Relaxed point defects in AsNO2F6 (C2/m)

Each is one defect in a periodic cell, named by the atoms that it adds and removes. Nearby atoms may have rearranged, and its site needn't be the most stable one. Unless it was free, the lattice is the bulk crystal's, which may come from another functional.

One interstitial H atom (As8F48HN8O16, charge +1), loosely relaxed in r2SCAN+rVV10:
81
Lattice="5.6458 -7.0617 5.2321 5.6458 7.0617 5.2321 -1.5793 0 10.5568" pbc="T T T"
O 1.86 -0.002 2.966
F 2.587 -2.343 4.011
F 2.64 2.288 4.163
F 3.976 -0.04 4.976
F 0.892 -0.006 5.354
As 2.441 3.53 5.365
F 4.149 -3.539 5.513
F 4.171 3.632 5.567
F 5.834 5.885 6.335
F 5.588 -5.837 6.423
F 5.56 -1.231 6.437
F 5.535 1.223 6.425
F 2.255 -2.301 6.474
F 2.354 2.312 6.628
O 3.332 -0.056 7.471
O 6.318 3.547 7.545
O 6.222 -3.508 7.733
N 2.225 -0.117 7.695
N 8.412 0.062 7.835
O 1.116 -0.167 7.93
N 5.248 3.509 7.915
N 5.12 -3.515 7.996
O 7.329 -0.007 8.158
O 4.018 -3.527 8.256
O 4.176 3.473 8.281
F 4.958 5.852 9.13
F 4.885 -5.824 9.246
F 5.054 1.191 9.243
F 1.776 -2.316 9.281
F 8.161 -2.326 9.338
F 5.007 -1.263 9.267
F 8.249 2.26 9.29
F 1.371 2.02 9.567
H 0.859 1.148 10.106
F 3.134 0.023 10.229
F 9.618 -0.08 10.252
F 6.342 3.509 10.262
F 6.358 -3.627 10.406
As 4.867 -0.017 10.485
As 8.069 3.513 10.49
F 0.35 0.249 10.601
F 6.591 -0.045 10.724
F 3.308 -3.531 10.786
F 3.214 3.268 10.755
F 4.712 5.721 11.598
F 4.654 -5.951 11.725
F 1.442 -2.222 11.726
F 4.662 -1.232 11.717
F 4.721 1.212 11.71
F 7.906 2.317 11.748
F 7.886 -2.299 11.818
F 1.311 2.396 12
O 5.405 -3.55 12.833
O 8.757 0.053 12.751
O 5.607 3.474 12.821
O 2.448 0.002 12.86
N 4.316 -3.488 13.142
N 7.682 -0.008 13.101
N 1.368 -0.003 13.206
N 4.538 3.523 13.191
O 3.232 -3.435 13.468
O 6.608 -0.071 13.458
O 3.461 3.576 13.541
F 4.387 5.991 14.441
F 4.193 -5.721 14.547
F 7.357 -2.572 14.515
F 4.295 -1.236 14.529
F 4.268 1.209 14.517
F 7.381 2.296 14.585
F 8.715 -0.096 15.481
F 5.501 3.587 15.528
As 4.093 -7.005 15.71
As 10.451 -0.046 15.66
F 5.449 -3.424 15.767
As 4.129 -0.006 15.759
As 7.223 3.558 15.777
As 7.162 -3.509 15.949
F 5.856 -0.005 15.988
F 7.239 -2.205 17.048
F 7.042 2.382 17.048
O 7.921 0.125 18.078

One interstitial H atom (As8F48HN8O16, charge -1), loosely relaxed in r2SCAN+rVV10:
81
Lattice="5.6458 -7.0617 5.2321 5.6458 7.0617 5.2321 -1.5793 0 10.5568" pbc="T T T"
N 2.79 -0.028 2.637
O 1.726 0.008 3.023
F 2.538 2.367 3.943
F 2.633 -2.235 4.104
F 3.769 0.056 4.99
As 5.509 0.026 5.152
As 2.471 -3.454 5.347
F 4.101 3.608 5.413
F 0.84 -0.1 5.472
F 4.205 -3.447 5.593
F 5.401 1.315 6.308
F 5.363 -1.146 6.428
F 2.272 2.278 6.418
F 5.683 -5.868 6.601
F 2.319 -2.218 6.573
F 5.638 5.792 6.554
O 6.355 -3.394 7.493
O 3.1 0.079 7.631
O 6.538 3.329 7.616
N 5.292 -3.466 7.88
N 2.002 0.009 7.898
N 5.433 3.399 7.852
O 7.37 0.408 8.057
O 4.326 3.47 8.087
O 0.903 -0.061 8.164
O 4.232 -3.545 8.27
F 1.747 2.231 9.186
F 4.926 -5.887 9.287
F 1.78 -2.271 9.304
F 8.093 -2.255 9.269
F 4.994 -1.222 9.269
F 4.989 1.244 9.3
F 4.865 5.793 9.273
F 8.295 2.392 9.393
F 6.282 -3.577 10.261
F 3.146 0.001 10.333
F 6.385 3.625 10.347
F 9.691 0.026 10.44
As 1.713 3.445 10.435
As 8.019 -3.515 10.455
As 4.886 -0.003 10.507
F 3.439 3.335 10.627
F 3.336 -3.546 10.722
As -1.463 -0.015 10.65
F 6.606 -0.005 10.725
F 0.277 -0.072 10.853
F 4.678 -5.882 11.748
F 7.83 -2.341 11.735
F 4.741 -1.244 11.733
F 1.502 2.234 11.666
F 4.594 5.774 11.735
F 1.467 -2.349 11.774
F 4.755 1.2 11.77
F 7.944 2.407 11.837
O 5.378 -3.591 12.819
O 2.277 -0.06 12.811
O 8.752 0.005 12.785
O 5.518 3.525 12.797
N 4.293 -3.699 13.133
N 7.668 -0.026 13.112
N 4.437 3.585 13.131
O 6.583 -0.055 13.439
O 3.214 -3.812 13.457
O 3.355 3.64 13.459
F 7.568 -2.389 14.448
F 4.055 1.193 14.408
F 7.403 2.353 14.445
F 3.976 -1.263 14.519
F 4.304 5.848 14.631
F 4.398 -5.809 14.715
F 5.632 -3.471 15.498
F 8.67 -0.001 15.533
F 5.517 3.563 15.491
As 7.248 3.529 15.727
As 10.392 -0.051 15.754
F 5.654 -0.035 15.81
F 7.33 -2.402 16.918
F 7.07 2.278 16.89
H 6.742 -0.959 17.651
N 6.832 -0.09 18.204
O 7.972 0.342 18.36

One interstitial H atom (As8F48HN8O16, atomic moments summing to 0.8 μB), loosely relaxed in r2SCAN+rVV10:
81
Lattice="5.6458 -7.0617 5.2321 5.6458 7.0617 5.2321 -1.5793 0 10.5568" pbc="T T T"
As 0.11 0.018 0.109
N 2.812 -0.028 2.638
O 1.758 -0.052 3.053
F 2.521 2.373 3.975
F 2.663 -2.308 4.09
F 3.883 0.086 4.928
As 2.436 -3.538 5.308
F 0.873 -0.097 5.512
F 4.118 3.552 5.45
F 4.162 -3.61 5.564
F 5.569 1.222 6.307
F 5.387 -1.233 6.376
F 2.259 2.284 6.447
F 2.316 -2.311 6.547
F 5.631 5.812 6.548
F 5.684 -5.852 6.628
O 3.117 0.014 7.488
O 6.284 -3.423 7.593
O 6.444 3.418 7.556
N 2.044 -0.043 7.845
N 5.351 3.487 7.841
N 5.207 -3.497 7.935
O 7.398 0.186 8.098
O 4.255 3.555 8.121
O 0.97 -0.092 8.205
O 4.132 -3.574 8.279
F 1.686 2.298 9.141
F 4.91 -1.199 9.222
F 4.977 1.262 9.208
F 4.941 -5.866 9.345
F 1.815 -2.309 9.316
F 8.156 -2.244 9.307
F 8.2 2.312 9.321
F 4.881 5.811 9.313
F 3.08 0.102 10.222
F 6.295 -3.518 10.308
F 6.353 3.614 10.295
As 4.82 0.039 10.445
F 9.685 0.067 10.433
As 1.624 3.458 10.384
As 8.028 -3.503 10.489
F 6.534 -0.001 10.67
F 3.317 3.508 10.673
F 3.329 -3.595 10.78
F 0.274 -0.02 10.858
F 4.608 -1.165 11.687
F 4.679 1.287 11.666
F 1.463 2.363 11.698
F 4.713 -5.887 11.812
F 1.467 -2.34 11.779
F 7.886 -2.336 11.785
F 7.85 2.316 11.78
F 4.628 5.775 11.78
O 5.334 -3.493 12.79
O 2.288 0.001 12.782
O 8.79 0.027 12.825
O 5.605 3.517 12.819
N 4.259 -3.614 13.13
N 7.687 0.03 13.079
N 4.532 3.549 13.178
O 6.584 0.025 13.34
O 3.191 -3.734 13.486
O 3.451 3.576 13.518
F 4.269 1.133 14.413
F 4.05 -1.31 14.465
F 7.395 2.311 14.498
F 7.424 -2.256 14.559
F 4.301 5.899 14.628
F 4.383 -5.765 14.732
F 5.519 3.572 15.501
F 5.567 -3.404 15.583
F 8.694 -0.01 15.613
As 4.033 -0.047 15.682
F 5.764 -0.216 15.839
As 10.428 -0.038 15.799
As 7.249 3.515 15.755
F 7.026 2.279 16.94
F 7.219 -2.27 17.139
H 6.988 -1.315 17.22
N 6.916 -0.056 18.23
O 8.031 0.368 18.385

S in place of one N atom (As8F48N7O16S, charge +1), loosely relaxed in r2SCAN+rVV10:
80
Lattice="5.6458 -7.0617 5.2321 5.6458 7.0617 5.2321 -1.5793 0 10.5568" pbc="T T T"
N 2.862 0.13 2.733
O 1.804 0.035 3.135
F 2.77 2.458 3.796
F 2.814 -2.376 4.184
F 3.786 0.196 4.996
As 2.593 3.644 5.065
As 5.511 0.06 5.243
As 5.587 6.886 5.181
F 4.337 3.587 5.333
F 0.939 -0.177 5.743
F 4.665 -3.674 5.787
F 2.386 2.379 6.244
F 2.345 -2.397 6.527
F 5.216 -1.137 6.466
F 5.434 1.292 6.483
F 5.362 5.989 6.619
F 5.377 -5.452 7.052
S 5.253 -3.881 7.265
O 6.541 -3.375 7.279
O 6.265 3.582 7.486
O 3.103 0.089 7.597
N 5.162 3.482 7.74
N 8.18 -0.117 7.826
N 2.059 0.003 8.026
O 4.07 3.397 8.025
O 4.209 -3.663 8.15
O 7.099 -0.112 8.165
O 1.009 -0.1 8.436
F 1.809 2.328 8.992
F 8.545 -2.151 9.125
F 1.864 -2.368 9.324
F 4.899 -1.183 9.334
F 5.065 1.264 9.344
F 8.339 2.326 9.36
F 5.021 5.854 9.363
F 5.073 -5.821 9.661
F 6.545 -3.317 10.037
F 6.224 3.58 10.203
F 3.09 0.149 10.335
As 1.703 3.524 10.274
F 9.548 0.108 10.405
F 3.424 3.389 10.523
As 7.877 3.51 10.513
As 1.653 -3.547 10.586
As 4.818 0.024 10.558
As 4.852 6.958 10.716
F 3.366 -3.699 10.79
F 6.55 -0.043 10.813
F 0.015 -0.06 10.935
F 1.423 2.262 11.432
F 8.148 -2.226 11.573
F 7.902 2.282 11.7
F 1.603 -2.273 11.793
F 4.583 -1.176 11.802
F 4.73 1.262 11.797
F 4.677 5.603 11.816
F 4.69 -6.098 12.104
O 5.621 -3.554 12.413
O 2.321 0.204 12.846
N 4.605 -3.543 12.912
O 8.624 0.022 13.039
O 5.585 3.405 12.961
N 4.457 3.414 13.07
O 3.332 3.438 13.203
N 7.524 -0.026 13.307
O 3.591 -3.536 13.42
O 6.422 -0.058 13.563
F 7.639 -2.303 14.295
F 4.124 5.747 14.51
F 4 -1.165 14.568
F 4.202 1.282 14.584
F 7.298 2.236 14.628
F 4.196 -5.787 14.859
F 5.639 -3.405 15.183
F 5.562 3.679 15.623
F 8.778 -0.06 15.712
F 5.653 -0.072 16.056
F 7.264 -2.333 16.744
F 7.031 2.345 17.092
O 7.688 -0.095 18.06

S in place of one N atom (As8F48N7O16S, charge -1), loosely relaxed in r2SCAN+rVV10:
80
Lattice="5.6458 -7.0617 5.2321 5.6458 7.0617 5.2321 -1.5793 0 10.5568" pbc="T T T"
N 2.726 0.05 2.619
O 1.66 0.112 3
F 2.56 -2.299 3.895
F 2.535 2.461 4.063
F 3.837 0.324 4.874
As 5.531 0.006 5.18
F 4.053 -3.69 5.271
As 2.594 3.611 5.364
F 0.809 -0.104 5.523
F 4.314 3.359 5.523
F 2.256 -2.297 6.343
F 5.051 -1.209 6.287
F 5.672 -5.896 6.444
F 5.406 5.809 6.392
F 5.525 1.176 6.487
F 2.322 2.335 6.537
O 6.362 3.573 7.423
O 6.611 -2.701 7.652
O 3.172 -0.061 7.655
N 5.311 3.477 7.837
N 2.072 -0.082 7.924
N 8.246 -0.114 7.887
S 5.64 -3.697 7.966
O 4.255 -3.354 7.98
O 7.164 -0.269 8.181
O 0.97 -0.102 8.186
O 4.259 3.384 8.249
F 7.992 2.302 9.101
F 1.903 -2.284 9.308
F 1.637 2.234 9.294
F 4.821 5.834 9.278
F 4.873 -5.86 9.407
F 4.891 -1.192 9.382
F 5.179 1.229 9.417
F 8.562 -2.181 9.458
F 6.253 3.668 10.147
F 9.615 0.19 10.223
F 3.162 0.212 10.409
As 7.99 3.529 10.36
As 1.69 -3.55 10.481
F 6.525 -3.208 10.494
As -1.542 -0.02 10.511
As 1.662 3.487 10.517
As 4.88 0.001 10.622
F 3.403 -3.672 10.725
F 0.181 -0.216 10.747
F 3.383 3.236 10.716
F 6.607 -0.188 10.845
F 7.716 2.309 11.562
F 4.559 5.728 11.746
F 1.596 -2.376 11.768
F 4.596 -1.218 11.839
F 1.355 2.304 11.761
F 4.615 -5.952 11.869
F 8.293 -2.287 11.902
F 4.874 1.212 11.883
O 5.528 -3.553 12.82
O 2.207 -0.01 12.782
O 8.773 0.25 12.815
O 5.594 3.596 12.788
N 4.439 -3.592 13.131
N 4.512 3.519 13.116
N 7.719 0.065 13.189
O 3.352 -3.629 13.447
O 3.43 3.443 13.445
O 6.663 -0.121 13.557
F 3.971 -1.158 14.433
F 7.398 2.325 14.433
F 7.615 -2.407 14.491
F 4.132 5.844 14.479
F 4.406 -5.844 14.553
F 4.36 1.249 14.586
F 5.598 -3.348 15.528
F 5.605 3.633 15.478
F 8.632 -0.01 15.608
As 10.365 -0.058 15.803
F 5.646 -0.285 16.027
F 7.074 2.242 16.879
F 7.391 -2.327 16.956
O 7.751 0.019 18.137

S in place of one N atom (As8F48N7O16S, atomic moments summing to 0.8 μB), loosely relaxed in r2SCAN+rVV10:
80
Lattice="5.6458 -7.0617 5.2321 5.6458 7.0617 5.2321 -1.5793 0 10.5568" pbc="T T T"
N 2.82 -0.016 2.625
O 1.753 -0.001 3.009
F 2.555 2.415 3.912
F 2.667 -2.295 3.98
F 3.863 0.267 4.939
As 5.573 0.036 5.218
As 2.461 3.541 5.232
As 5.64 -6.994 5.281
F 4.134 -3.694 5.381
F 0.883 -0.199 5.55
F 4.167 3.432 5.517
F 2.15 2.249 6.346
F 2.34 -2.332 6.44
F 5.196 -1.162 6.407
F 5.536 1.252 6.48
F 5.352 5.924 6.511
F 5.641 -5.767 6.553
O 6.538 -3.05 7.392
O 6.365 3.643 7.455
O 3.116 0.008 7.59
N 2.039 -0.042 7.937
N 8.36 0.007 7.882
N 5.31 3.526 7.85
S 5.537 -3.786 8.056
O 4.153 -3.542 8.143
O 7.274 -0.09 8.19
O 4.25 3.412 8.233
O 0.959 -0.089 8.276
F 8.097 2.329 9.135
F 1.786 2.304 9.235
F 1.915 -2.327 9.297
F 4.961 -1.207 9.285
F 4.841 5.797 9.32
F 5.055 -5.901 9.359
F 8.357 -2.215 9.352
F 5.13 1.228 9.384
F 6.329 -3.415 10.163
F 6.335 3.673 10.177
F 3.147 0.1 10.317
F 9.57 0.267 10.319
As 8.063 3.525 10.421
As 1.734 3.518 10.499
As 4.869 -0.029 10.563
As 4.804 6.995 10.582
F 3.453 3.318 10.744
F 3.337 -3.745 10.758
F 6.593 -0.159 10.809
F 0.13 -0.128 10.83
F 7.781 2.279 11.599
F 4.612 -1.293 11.74
F 1.426 2.295 11.698
F 4.766 -5.907 11.829
F 1.561 -2.359 11.755
F 7.916 -2.389 11.766
F 4.785 1.147 11.848
F 4.557 5.776 11.8
O 5.593 3.535 12.741
O 5.535 -3.542 12.791
O 2.302 -0.028 12.789
O 8.689 0.13 12.84
N 4.451 -3.551 13.121
N 4.521 3.518 13.108
N 7.622 -0.003 13.198
O 3.371 -3.56 13.459
O 3.449 3.502 13.475
O 6.555 -0.142 13.553
F 7.706 -2.331 14.513
F 4.042 -1.171 14.514
F 7.311 2.287 14.467
F 4.349 -5.773 14.634
F 4.343 1.262 14.587
F 4.066 5.912 14.594
F 5.677 -3.342 15.451
F 5.552 3.684 15.466
F 8.729 0.095 15.603
As 7.275 3.5 15.722
F 5.703 -0.184 16.056
F 6.953 2.269 16.917
F 7.371 -2.315 16.966
O 7.869 0.097 18.135

S in place of one N atom (As8F48N7O16S, charge +1), loosely relaxed in HSE06:
80
Lattice="5.6458 -7.0617 5.2321 5.6458 7.0617 5.2321 -1.5793 0 10.5568" pbc="T T T"
N 2.854 0.128 2.717
O 1.81 0.027 3.125
F 2.743 2.462 3.81
F 2.803 -2.371 4.195
F 3.801 0.201 4.983
As 2.585 3.64 5.078
As 5.517 0.068 5.242
F 4.316 3.577 5.341
F 0.929 -0.211 5.746
F 4.688 -3.673 5.816
F 2.359 2.377 6.244
F 2.335 -2.415 6.527
F 5.217 -1.124 6.454
F 5.44 1.293 6.475
F 5.361 6 6.6
F 5.413 -5.424 7.068
S 5.266 -3.868 7.276
O 6.541 -3.346 7.306
O 6.261 3.583 7.499
O 3.101 0.098 7.592
N 5.168 3.477 7.749
N 8.19 -0.118 7.818
N 2.068 0.004 8.017
O 4.085 3.389 8.023
O 4.222 -3.659 8.152
O 7.119 -0.119 8.155
O 1.029 -0.103 8.428
F 1.788 2.331 8.996
F 8.533 -2.155 9.145
F 1.872 -2.372 9.344
F 4.909 -1.183 9.335
F 5.085 1.255 9.351
F 8.335 2.345 9.357
F 5.013 5.86 9.365
F 5.103 -5.832 9.668
F 6.541 -3.312 10.053
F 6.214 3.583 10.208
F 3.107 0.149 10.327
As 1.697 3.525 10.269
F 9.569 0.121 10.385
F 3.403 3.367 10.534
As 7.86 3.516 10.504
As 1.644 -3.547 10.599
As 4.826 0.016 10.554
As 4.851 6.956 10.716
F 3.35 -3.701 10.807
F 6.549 -0.049 10.815
F 0.015 -0.085 10.916
F 1.39 2.269 11.421
F 8.136 -2.232 11.578
F 7.895 2.285 11.679
F 1.6 -2.279 11.803
F 4.586 -1.174 11.796
F 4.739 1.249 11.789
F 4.651 5.606 11.803
F 4.703 -6.104 12.096
O 5.598 -3.55 12.425
O 2.305 0.209 12.838
N 4.592 -3.54 12.919
O 8.627 0.022 13.03
O 5.565 3.401 12.961
N 4.448 3.406 13.077
O 3.334 3.427 13.21
N 7.538 -0.031 13.301
O 3.588 -3.536 13.426
O 6.448 -0.071 13.56
F 7.646 -2.308 14.301
F 4.118 5.745 14.494
F 4.007 -1.152 14.568
F 4.21 1.281 14.584
F 7.297 2.247 14.641
F 4.216 -5.798 14.859
F 5.641 -3.392 15.174
F 5.566 3.688 15.625
F 8.789 -0.035 15.697
As 4.017 6.875 15.717
F 5.651 -0.068 16.05
F 7.258 -2.34 16.737
F 7.018 2.352 17.1
O 7.688 -0.093 18.055

S in place of one N atom (As8F48N7O16S, atomic moments summing to 0.8 μB), loosely relaxed in HSE06:
80
Lattice="5.6458 -7.0617 5.2321 5.6458 7.0617 5.2321 -1.5793 0 10.5568" pbc="T T T"
N 2.817 -0.018 2.623
O 1.762 -0.006 3.008
F 2.56 2.42 3.914
F 2.676 -2.298 3.99
F 3.874 0.27 4.925
As 5.574 0.039 5.218
As 2.462 3.541 5.229
As 5.636 -6.994 5.283
F 4.129 -3.691 5.391
F 4.157 3.433 5.516
F 0.876 -0.194 5.557
F 2.138 2.257 6.337
F 2.342 -2.339 6.439
F 5.192 -1.155 6.396
F 5.534 1.252 6.47
F 5.348 5.931 6.507
F 5.63 -5.769 6.553
O 6.517 -3.072 7.411
O 6.352 3.646 7.458
O 3.1 0.013 7.59
N 5.305 3.527 7.846
N 2.033 -0.039 7.936
N 8.369 0.007 7.88
S 5.536 -3.815 8.077
O 4.163 -3.563 8.163
O 7.292 -0.086 8.185
O 4.254 3.412 8.224
O 0.964 -0.088 8.276
F 8.112 2.333 9.146
F 1.781 2.307 9.238
F 1.921 -2.33 9.307
F 4.962 -1.202 9.289
F 4.852 5.81 9.322
F 5.071 -5.9 9.369
F 8.361 -2.218 9.358
F 5.137 1.221 9.388
F 6.343 -3.429 10.13
F 6.351 3.674 10.176
F 3.155 0.098 10.311
F 9.576 0.262 10.315
As 8.068 3.525 10.422
As 1.73 3.519 10.492
As 4.868 -0.03 10.559
As 4.806 6.996 10.584
F 3.436 3.32 10.746
F 3.33 -3.737 10.77
F 6.583 -0.158 10.816
F 0.119 -0.12 10.839
F 7.781 2.286 11.598
F 1.559 -2.362 11.749
F 4.608 -1.289 11.732
F 1.418 2.3 11.688
F 4.762 -5.913 11.826
F 7.906 -2.395 11.756
F 4.775 1.139 11.84
F 4.555 5.78 11.792
O 5.578 3.534 12.746
O 5.529 -3.543 12.789
O 2.29 -0.027 12.79
O 8.683 0.125 12.844
N 4.457 -3.551 13.122
N 4.516 3.52 13.109
N 7.626 -0.005 13.199
O 3.386 -3.559 13.458
O 3.454 3.507 13.474
O 6.568 -0.141 13.55
F 7.703 -2.336 14.514
F 4.049 -1.161 14.518
F 7.322 2.296 14.475
F 4.352 -5.775 14.646
F 4.348 1.258 14.589
F 4.074 5.918 14.602
F 5.678 -3.345 15.443
F 5.562 3.687 15.464
F 8.742 0.101 15.594
As 7.273 3.502 15.725
F 5.694 -0.182 16.06
F 6.955 2.276 16.912
F 7.355 -2.322 16.955
O 7.867 0.096 18.135

S in place of one N atom (As8F48N7O16S, charge -1), loosely relaxed in HSE06:
80
Lattice="5.6458 -7.0617 5.2321 5.6458 7.0617 5.2321 -1.5793 0 10.5568" pbc="T T T"
N 2.721 0.049 2.616
O 1.666 0.11 2.999
F 2.558 -2.305 3.902
F 2.53 2.466 4.072
F 3.849 0.333 4.856
As 5.535 0.007 5.172
F 4.05 -3.689 5.272
As 2.583 3.612 5.368
F 0.806 -0.094 5.534
F 4.297 3.367 5.528
F 2.262 -2.299 6.343
F 5.049 -1.204 6.27
F 5.663 -5.889 6.437
F 5.399 5.817 6.386
F 5.533 1.171 6.474
F 2.322 2.339 6.534
O 6.346 3.574 7.426
O 6.586 -2.717 7.658
O 3.163 -0.058 7.65
N 5.306 3.476 7.839
N 2.074 -0.082 7.919
N 8.258 -0.105 7.887
S 5.637 -3.723 7.964
O 4.265 -3.38 7.988
O 7.186 -0.243 8.188
O 0.982 -0.103 8.182
O 4.267 3.381 8.25
F 8.002 2.312 9.105
F 1.914 -2.286 9.314
F 1.642 2.237 9.306
F 4.831 5.839 9.282
F 4.887 -5.858 9.413
F 4.892 -1.185 9.386
F 5.175 1.225 9.426
F 8.553 -2.183 9.468
F 6.268 3.674 10.144
F 9.618 0.19 10.209
F 3.165 0.204 10.398
As 7.993 3.531 10.365
As 1.692 -3.554 10.474
F 6.521 -3.223 10.49
As -1.546 -0.02 10.51
As 1.655 3.486 10.525
As 4.878 0 10.62
F 3.396 -3.672 10.735
F 0.168 -0.211 10.745
F 3.365 3.242 10.726
F 6.594 -0.18 10.859
F 7.723 2.313 11.564
F 4.562 5.734 11.741
F 1.59 -2.383 11.756
F 4.591 -1.218 11.827
F 1.352 2.301 11.76
F 4.619 -5.957 11.858
F 8.29 -2.292 11.9
F 4.856 1.2 11.881
O 5.521 -3.553 12.825
O 2.191 -0.013 12.783
O 8.769 0.251 12.813
O 5.577 3.59 12.792
N 4.442 -3.591 13.133
N 4.506 3.515 13.119
N 7.727 0.066 13.184
O 3.365 -3.627 13.444
O 3.435 3.441 13.446
O 6.682 -0.121 13.552
F 3.985 -1.153 14.433
F 7.402 2.327 14.436
F 7.613 -2.412 14.505
F 4.133 5.848 14.483
F 4.404 -5.85 14.556
F 4.383 1.25 14.594
F 5.6 -3.353 15.521
F 5.615 3.635 15.476
F 8.645 -0.013 15.602
As 10.371 -0.059 15.803
F 5.642 -0.28 16.032
F 7.383 -2.33 16.949
F 7.067 2.247 16.874
O 7.752 0.029 18.138

Se in place of one As atom (As7F48N8O16Se, charge -1), loosely relaxed in r2SCAN+rVV10:
80
Lattice="5.6458 -7.0617 5.2321 5.6458 7.0617 5.2321 -1.5793 0 10.5568" pbc="T T T"
N 2.652 0.002 2.669
O 1.585 0.006 3.053
F 2.581 -2.318 3.899
F 2.583 2.305 3.924
F 3.857 0.007 4.952
As 2.469 -3.556 5.134
As 2.478 3.549 5.149
As 5.585 -0.001 5.187
F 4.2 -3.538 5.278
F 4.211 3.519 5.298
As -0.825 0.004 5.537
F 0.905 0.004 5.77
F 2.333 -2.337 6.37
F 5.417 -1.222 6.407
F 5.427 1.216 6.417
F 2.344 2.342 6.399
F 5.376 5.443 6.928
F 5.392 -5.385 6.96
O 6.433 -3.364 7.498
O 6.431 3.396 7.463
N 5.36 -3.783 7.649
O 3.106 -0.005 7.566
N 5.358 3.796 7.643
N 8.258 -0.013 7.91
N 2.058 -0.006 7.995
O 4.286 -3.608 8.057
O 4.292 3.641 8.069
O 7.163 -0.021 8.198
O 1.009 -0.008 8.422
F 8.287 -2.303 9.127
F 8.26 2.29 9.114
F 1.888 -2.379 9.165
F 1.87 2.371 9.176
F 4.906 -1.223 9.315
F 4.905 1.23 9.316
F 4.978 -5.831 9.565
F 4.983 5.835 9.567
F 6.397 -3.48 10.211
F 9.349 -0.01 10.227
F 6.386 3.486 10.184
F 3.021 0.002 10.323
As 1.716 -3.574 10.427
As 1.701 3.566 10.439
As 4.755 0.002 10.532
Se 11.151 -0.001 10.606
F 3.439 -3.602 10.658
F 3.427 3.593 10.66
F 0.131 -0.011 10.845
F 6.484 0.002 10.771
F 1.574 -2.326 11.63
F 8.019 -2.258 11.592
F 1.562 2.319 11.64
F 7.995 2.26 11.581
F 4.596 -1.217 11.778
F 4.596 1.219 11.78
F 4.656 -5.844 12.025
F 4.659 5.848 12.025
O 5.642 -3.45 12.705
O 5.644 3.45 12.696
O 2.136 -0.003 12.836
N 4.557 -3.483 13.03
O 8.797 0.014 12.955
N 4.56 3.483 13.025
N 7.691 0.004 13.197
O 3.475 -3.521 13.363
O 6.583 -0.008 13.434
O 3.479 3.52 13.362
F 7.49 2.234 14.445
F 7.479 -2.243 14.454
F 4.181 -1.218 14.505
F 4.189 1.225 14.514
F 4.109 -5.843 14.697
F 4.101 5.811 14.738
F 5.619 -3.517 15.416
F 5.633 3.514 15.404
F 8.738 -0.003 15.771
F 5.74 -0.005 15.991
F 7.171 -2.284 16.908
F 7.177 2.28 16.9
O 7.767 -0.005 18.153

Se in place of one As atom (As7F48N8O16Se, atomic moments summing to 0.9 μB), loosely relaxed in r2SCAN+rVV10:
80
Lattice="5.6458 -7.0617 5.2321 5.6458 7.0617 5.2321 -1.5793 0 10.5568" pbc="T T T"
N 2.799 0 2.649
O 1.746 0.007 3.068
F 2.579 -2.353 3.98
F 2.582 2.353 4.005
F 3.866 0 4.952
F 4.165 -3.579 5.425
As -0.794 0.006 5.403
F 4.186 3.561 5.452
F 0.94 0 5.61
F 2.283 -2.369 6.448
F 5.452 -1.233 6.377
F 5.465 1.214 6.386
F 2.287 2.367 6.48
F 5.485 -5.765 6.669
F 5.467 5.783 6.667
O 6.372 -3.406 7.53
O 3.055 -0.003 7.486
O 6.363 3.42 7.492
N 5.289 -3.515 7.845
N 5.288 3.523 7.838
N 2.006 -0.002 7.912
N 8.434 -0.002 7.852
O 7.322 -0.015 8.067
O 4.207 -3.606 8.168
O 4.216 3.604 8.196
O 0.955 0 8.335
F 1.801 -2.367 9.248
F 8.262 -2.262 9.232
F 4.93 -1.227 9.183
F 4.937 1.221 9.187
F 8.234 2.258 9.199
F 1.798 2.356 9.278
F 5.01 -5.832 9.403
F 5 5.846 9.404
F 3.067 -0.002 10.223
F 6.351 3.472 10.223
F 6.372 -3.457 10.255
As 4.799 -0.003 10.424
F 9.455 0.024 10.356
As 8.081 3.477 10.44
As 8.105 -3.482 10.472
F 6.528 -0.012 10.616
Se 11.265 0.005 10.579
F 3.379 -3.587 10.696
F 3.401 3.564 10.727
F 0.224 -0.003 10.898
F 1.501 -2.371 11.717
F 7.963 -2.245 11.696
F 4.653 -1.234 11.652
F 4.662 1.215 11.661
F 7.931 2.247 11.67
F 1.506 2.371 11.75
F 4.72 -5.827 11.873
F 4.712 5.842 11.871
O 5.556 -3.45 12.798
O 2.272 -0.007 12.786
O 5.552 3.455 12.762
O 8.764 0.014 12.94
N 4.468 -3.51 13.108
N 7.65 -0.001 13.144
N 4.474 3.511 13.105
O 6.535 -0.016 13.345
O 3.381 -3.567 13.422
O 3.397 3.566 13.453
F 7.478 -2.254 14.503
F 4.144 -1.228 14.465
F 4.155 1.215 14.468
F 7.454 2.248 14.475
F 4.224 -5.774 14.615
F 4.204 5.798 14.608
F 5.588 -3.453 15.53
F 5.567 3.463 15.491
As 7.32 -3.478 15.741
As 4.021 -0.005 15.707
F 8.771 0.013 15.658
As 7.294 3.469 15.714
F 5.75 -0.017 15.892
F 7.149 2.241 16.943
F 7.181 -2.246 16.972
O 7.966 0.011 18.188
